Relaxed structures from a DFT study of gaseous NF2; name: nitrogen difluoride

They can include metastable forms and fragments. An ion may have rearranged or come apart. Learned potentials proposed many of the starting structures.

The neutral form of NF2 (2 F and 1 N atoms, doublet), relaxed in ωB97X-D3(BJ):
3
pbc="F F F"
N -0.279 0.178 -0.445
F -0.484 0.49 0.844
F 0.763 -0.668 -0.4

The cation of NF2 (2 F and 1 N atoms, charge +1, singlet), relaxed in ωB97X-D3(BJ):
3
pbc="F F F"
N -0.235 0.156 -0.396
F -0.483 0.48 0.774
F 0.718 -0.636 -0.378

The anion of NF2 (2 F and 1 N atoms, charge -1, singlet), relaxed in ωB97X-D3(BJ):
3
pbc="F F F"
N -0.375 0.133 -0.496
F -0.487 0.542 0.923
F 0.863 -0.675 -0.427
